Relaxed crystal structures

MoFe31Pd32 (I4/mmm), relaxed in r2SCAN:
{"group": "I4/mmm", "cell": {"a": 10.816, "c": 15.039}, "sites": [["Mo", "2a", 0, 0, 0], ["Fe", "2b", 0, 0, 0.5], ["Fe", "4c", 0, 0.5, 0], ["Fe", "4d", 0, 0.5, 0.25], ["Fe", "4e", 0, 0, 0.2518], ["Fe", "8f", 0.25, 0.25, 0.25], ["Fe", "8h", 0.2494, 0.2494, 0], ["Fe", "8i", 0.25, 0, 0], ["Fe", "8j", 0.2487, 0.5, 0], ["Fe", "16n", 0, 0.2502, 0.2506], ["Pd", "16m", 0.1253, 0.1253, 0.1263], ["Pd", "16m", 0.1251, 0.1251, 0.3757], ["Pd", "32o", 0.1249, 0.3749, 0.1251]]}

Fe31IrPd32 (I4/mmm), relaxed in r2SCAN:
{"group": "I4/mmm", "cell": {"a": 10.822, "c": 15.023}, "sites": [["Fe", "2a", 0, 0, 0], ["Fe", "4c", 0, 0.5, 0], ["Fe", "4d", 0, 0.5, 0.25], ["Fe", "4e", 0, 0, 0.2459], ["Fe", "8f", 0.25, 0.25, 0.25], ["Fe", "8h", 0.252, 0.252, 0], ["Fe", "8i", 0.2524, 0, 0], ["Fe", "8j", 0.2561, 0.5, 0], ["Fe", "16n", 0, 0.2516, 0.2484], ["Ir", "2b", 0, 0, 0.5], ["Pd", "16m", 0.1254, 0.1254, 0.1233], ["Pd", "16m", 0.1251, 0.1251, 0.371], ["Pd", "32o", 0.1245, 0.3747, 0.3757]]}

Fe31Pd32Sb (I4/mmm), relaxed in r2SCAN:
{"group": "I4/mmm", "cell": {"a": 10.866, "c": 14.997}, "sites": [["Fe", "2a", 0, 0, 0], ["Fe", "4c", 0, 0.5, 0], ["Fe", "4d", 0, 0.5, 0.25], ["Fe", "4e", 0, 0, 0.2515], ["Fe", "8f", 0.25, 0.25, 0.25], ["Fe", "8h", 0.245, 0.245, 0], ["Fe", "8i", 0.2467, 0, 0], ["Fe", "8j", 0.236, 0.5, 0], ["Fe", "16n", 0, 0.2506, 0.2507], ["Pd", "16m", 0.1246, 0.1246, 0.1269], ["Pd", "16m", 0.1276, 0.1276, 0.3751], ["Pd", "32o", 0.124, 0.3745, 0.1255], ["Sb", "2b", 0, 0, 0.5]]}

HfFe31Pd32 (I4/mmm), relaxed in r2SCAN:
{"group": "I4/mmm", "cell": {"a": 10.849, "c": 15.028}, "sites": [["Hf", "2a", 0, 0, 0], ["Fe", "2b", 0, 0, 0.5], ["Fe", "4c", 0, 0.5, 0], ["Fe", "4d", 0, 0.5, 0.25], ["Fe", "4e", 0, 0, 0.2478], ["Fe", "8f", 0.25, 0.25, 0.25], ["Fe", "8h", 0.2531, 0.2531, 0], ["Fe", "8i", 0.2629, 0, 0], ["Fe", "8j", 0.252, 0.5, 0], ["Fe", "16n", 0, 0.2493, 0.2493], ["Pd", "16m", 0.1246, 0.1246, 0.3738], ["Pd", "16m", 0.1273, 0.1273, 0.1244], ["Pd", "32o", 0.1242, 0.3744, 0.3741]]}

TiFe31Pd32 (I4/mmm), relaxed in r2SCAN:
{"group": "I4/mmm", "cell": {"a": 10.834, "c": 14.988}, "sites": [["Ti", "2a", 0, 0, 0], ["Fe", "2b", 0, 0, 0.5], ["Fe", "4c", 0, 0.5, 0], ["Fe", "4d", 0, 0.5, 0.25], ["Fe", "4e", 0, 0, 0.2483], ["Fe", "8f", 0.25, 0.25, 0.25], ["Fe", "8h", 0.2522, 0.2522, 0], ["Fe", "8i", 0.2573, 0, 0], ["Fe", "8j", 0.2513, 0.5, 0], ["Fe", "16n", 0, 0.249, 0.2492], ["Pd", "16m", 0.1247, 0.1247, 0.3741], ["Pd", "16m", 0.1257, 0.1257, 0.1233], ["Pd", "32o", 0.1246, 0.3746, 0.3744]]}

Fe31RhPd32 (I4/mmm), relaxed in r2SCAN:
{"group": "I4/mmm", "cell": {"a": 10.828, "c": 15}, "sites": [["Fe", "2a", 0, 0, 0], ["Fe", "4c", 0, 0.5, 0], ["Fe", "4d", 0, 0.5, 0.25], ["Fe", "4e", 0, 0, 0.2462], ["Fe", "8f", 0.25, 0.25, 0.25], ["Fe", "8h", 0.2526, 0.2526, 0], ["Fe", "8i", 0.2524, 0, 0], ["Fe", "8j", 0.2558, 0.5, 0], ["Fe", "16n", 0, 0.2515, 0.2485], ["Rh", "2b", 0, 0, 0.5], ["Pd", "16m", 0.1254, 0.1254, 0.1233], ["Pd", "16m", 0.125, 0.125, 0.3711], ["Pd", "32o", 0.1245, 0.3747, 0.3757]]}

Fe31Pd32Cu (I4/mmm), relaxed in r2SCAN:
{"group": "I4/mmm", "cell": {"a": 10.851, "c": 14.893}, "sites": [["Fe", "2a", 0, 0, 0], ["Fe", "4c", 0, 0.5, 0], ["Fe", "4d", 0, 0.5, 0.25], ["Fe", "4e", 0, 0, 0.2537], ["Fe", "8f", 0.25, 0.25, 0.25], ["Fe", "8h", 0.2444, 0.2444, 0], ["Fe", "8i", 0.2449, 0, 0], ["Fe", "8j", 0.2439, 0.5, 0], ["Fe", "16n", 0, 0.25, 0.2519], ["Pd", "16m", 0.1243, 0.1243, 0.1278], ["Pd", "16m", 0.1256, 0.1256, 0.3788], ["Pd", "32o", 0.1243, 0.3743, 0.1249], ["Cu", "2b", 0, 0, 0.5]]}

Fe31Pd32Si (I4/mmm), relaxed in r2SCAN:
{"group": "I4/mmm", "cell": {"a": 10.886, "c": 14.81}, "sites": [["Fe", "2a", 0, 0, 0], ["Fe", "4c", 0, 0.5, 0], ["Fe", "4d", 0, 0.5, 0.25], ["Fe", "4e", 0, 0, 0.2582], ["Fe", "8f", 0.25, 0.25, 0.25], ["Fe", "8h", 0.2388, 0.2388, 0], ["Fe", "8i", 0.2435, 0, 0], ["Fe", "8j", 0.2322, 0.5, 0], ["Fe", "16n", 0, 0.2461, 0.2546], ["Pd", "16m", 0.1236, 0.1236, 0.1297], ["Pd", "16m", 0.1253, 0.1253, 0.3877], ["Pd", "32o", 0.1239, 0.3735, 0.1261], ["Si", "2b", 0, 0, 0.5]]}

Fe31Pd32P (I4/mmm), relaxed in r2SCAN:
{"group": "I4/mmm", "cell": {"a": 10.879, "c": 14.831}, "sites": [["Fe", "2a", 0, 0, 0], ["Fe", "4c", 0, 0.5, 0], ["Fe", "4d", 0, 0.5, 0.25], ["Fe", "4e", 0, 0, 0.2571], ["Fe", "8f", 0.25, 0.25, 0.25], ["Fe", "8h", 0.239, 0.239, 0], ["Fe", "8i", 0.2435, 0, 0], ["Fe", "8j", 0.2313, 0.5, 0], ["Fe", "16n", 0, 0.2465, 0.2543], ["Pd", "16m", 0.1237, 0.1237, 0.1295], ["Pd", "16m", 0.1252, 0.1252, 0.387], ["Pd", "32o", 0.124, 0.3735, 0.126], ["P", "2b", 0, 0, 0.5]]}
